Relaxed surfaces of K2TiCl6 (Fm-3m)

Miller indices refer to the conventional cell with roughly a = 9.7 Å. A slab's termination, or an adsorbate's site, needn't be the most stable one. Unless it was free, the lattice is the bulk crystal's, which may come from another functional.

A (111) slab (18 Cl, 6 K and 3 Ti atoms), relaxed in r2SCAN+rVV10 with the first 9 atoms held:
27
Lattice="6.8479 0 0 -3.424 5.9305 0 0 0 29.5382" pbc="T T F"
K 0 0 13.371
Cl -1.655 2.998 13.418
Cl 1.655 2.998 13.418
Cl 0 5.865 13.418
Ti 0 3.954 14.769
Cl 0 2.042 16.121
Cl -1.655 4.909 16.121
Cl 1.655 4.909 16.121
K 3.424 1.977 16.167
Cl 0 1.926 7.81
Cl -1.756 4.967 7.81
Cl 1.756 4.967 7.81
K 3.424 1.977 8.08
Ti 0 0 9.112
Cl 1.641 0.948 10.525
Cl 5.207 0.948 10.525
Cl 3.424 4.035 10.525
K 0 3.954 10.602
K 0 3.954 18.936
Cl 1.783 1.029 19.014
Cl 5.065 1.029 19.014
Cl 3.424 3.872 19.014
Ti 3.424 1.977 20.427
K 0 0 21.458
Cl 3.424 0.051 21.728
Cl 1.756 2.94 21.728
Cl 5.092 2.94 21.728

A (331) slab (30 Cl, 10 K and 5 Ti atoms), relaxed in r2SCAN+rVV10 with the first 17 atoms held:
45
Lattice="6.8479 0 0 3.424 14.9247 0 0 0 27.6694" pbc="T T F"
Cl 3.424 3.22 12.15
K 6.848 3.142 12.168
Cl 5.193 10.617 12.224
Cl 8.503 10.617 12.224
Cl 1.769 5.878 13.224
Cl 5.079 5.878 13.224
Cl 6.848 13.276 13.298
K 3.424 13.354 13.279
Ti 6.848 10.997 13.835
Cl 1.655 1.191 14.445
Cl 5.193 1.191 14.445
K 3.424 8.641 14.39
Cl 6.848 8.719 14.372
Cl 5.193 11.377 15.446
Cl 8.503 11.377 15.446
Cl 6.848 3.85 15.519
K 3.424 3.928 15.501
Cl 5.126 14.543 7.798
Cl 8.57 14.543 7.798
Cl 6.848 2.277 8.845
K 3.424 2.222 9.106
Ti 3.424 14.906 9.292
Cl 3.424 12.641 9.933
Cl 1.759 5.122 9.994
Cl 5.089 5.122 9.994
K 6.848 12.879 10.099
Cl 1.62 0.387 11.022
Cl 5.228 0.387 11.022
Cl 3.424 7.796 11.088
K 6.848 7.673 11.318
Ti 3.424 5.507 11.57
Ti 6.848 1.563 16.1
K 6.848 14.321 16.352
Cl 1.804 6.683 16.648
Cl 5.044 6.683 16.648
Cl 3.424 14.198 16.582
K 6.848 9.116 17.571
Cl 1.665 1.948 17.675
Cl 5.183 1.948 17.675
Cl 3.424 9.354 17.736
Ti 3.424 7.089 18.377
K 6.848 4.848 18.563
Cl 3.424 4.793 18.824
Cl 1.722 7.452 19.871
Cl 5.126 7.452 19.871

A (110) slab (18 Cl, 6 K and 3 Ti atoms), relaxed in r2SCAN+rVV10 with the first 13 atoms held:
27
Lattice="6.8479 0 0 0 9.6844 0 0 0 25.7186" pbc="T T F"
Cl 1.655 0 11.091
Cl 5.193 0 11.091
Cl 1.769 4.842 11.204
Cl 5.079 4.842 11.204
K 0 2.421 12.859
Cl 3.424 2.501 12.859
Ti 3.424 4.842 12.859
Cl 3.424 7.183 12.859
K 0 7.263 12.859
Cl 1.769 4.842 14.515
Cl 5.079 4.842 14.515
Cl 1.655 0 14.628
Cl 5.193 0 14.628
Cl 1.691 0 7.785
Cl 5.157 0 7.785
Ti 0 0 9.337
Cl 0 2.344 9.444
Cl 0 7.34 9.444
K 3.424 2.183 9.648
K 3.424 7.501 9.648
K 3.424 2.183 16.071
K 3.424 7.501 16.071
Cl 0 2.344 16.274
Cl 0 7.34 16.274
Ti 0 0 16.381
Cl 1.691 0 17.933
Cl 5.157 0 17.933

A (210) slab (30 Cl, 10 K and 5 Ti atoms), relaxed in r2SCAN+rVV10 with the first 13 atoms held:
45
Lattice="9.6844 0 0 -4.8422 10.8275 0 0 0 26.3875" pbc="T T F"
K 2.421 1.083 12.111
K 7.263 1.083 12.111
Cl 4.842 6.425 12.075
Cl 0 6.568 12.147
Cl 4.842 3.284 13.122
Cl -2.341 8.662 13.194
Ti 0 8.662 13.194
Cl 2.341 8.662 13.194
Cl 0 3.212 13.265
Cl 0 10.756 14.241
Cl 0 0.072 14.312
K -2.421 5.414 14.276
K 2.421 5.414 14.276
Cl 8.668 0.889 7.055
Cl 4.996 8.743 7.585
K 7.829 3.806 8.203
Cl -0.388 6.355 8.374
Ti -4.713 10.709 8.706
Cl 2.343 0.021 8.832
Cl 4.996 5.415 8.937
K 2.145 7.109 9.756
Cl 5.138 2.239 9.944
Cl -0.103 1.849 9.999
K -2.477 7.579 10.083
Cl 4.117 9.616 10.517
Cl 2.582 4.197 10.935
Ti 4.902 4.302 11.003
Cl 0.026 9.698 11.074
Cl 7.253 4.405 11.186
Cl 7.274 2.091 15.201
Cl -0.026 7.626 15.313
Ti -0.06 2.194 15.385
Cl 2.26 2.299 15.452
Cl 5.567 7.708 15.87
K 2.477 9.745 16.304
Cl -0.296 4.257 16.443
Cl 4.945 4.648 16.388
K -2.145 10.215 16.632
Cl -0.154 1.082 17.45
Cl 2.499 6.476 17.556
Ti 4.713 6.615 17.681
Cl 5.231 0.142 18.014
K 6.698 2.69 18.184
Cl 4.689 8.581 18.802
Cl 5.858 5.607 19.332

A (111) slab (24 Cl, 8 K and 4 Ti atoms), relaxed in r2SCAN+rVV10 with the first 10 atoms held:
36
Lattice="6.8479 0 0 -3.424 5.9305 0 0 0 35.1295" pbc="T T F"
Ti 0 3.954 14.769
Cl 0 2.042 16.121
Cl -1.655 4.909 16.121
Cl 1.655 4.909 16.121
K 3.424 1.977 16.167
Cl 1.769 1.021 19.009
Cl 5.079 1.021 19.009
Cl 3.424 3.888 19.009
K 0 3.954 18.963
Ti 3.424 1.977 20.36
Cl 0 1.926 7.81
Cl -1.756 4.967 7.81
Cl 1.756 4.967 7.81
K 3.424 1.977 8.08
Ti 0 0 9.112
Cl 1.641 0.948 10.525
Cl 5.207 0.948 10.525
Cl 3.424 4.035 10.525
K 0 3.954 10.602
K 0 0 13.371
Cl -1.655 2.998 13.418
Cl 1.655 2.998 13.418
Cl 0 5.865 13.418
Cl 3.424 0.065 21.712
Cl 1.769 2.933 21.712
Cl 5.079 2.933 21.712
K 0 0 21.758
K 3.424 1.977 24.528
Cl 0 1.895 24.605
Cl -1.783 4.983 24.605
Cl 1.783 4.983 24.605
Ti 0 0 26.018
K 0 3.954 27.049
Cl 1.668 0.963 27.319
Cl 5.18 0.963 27.319
Cl 3.424 4.004 27.319
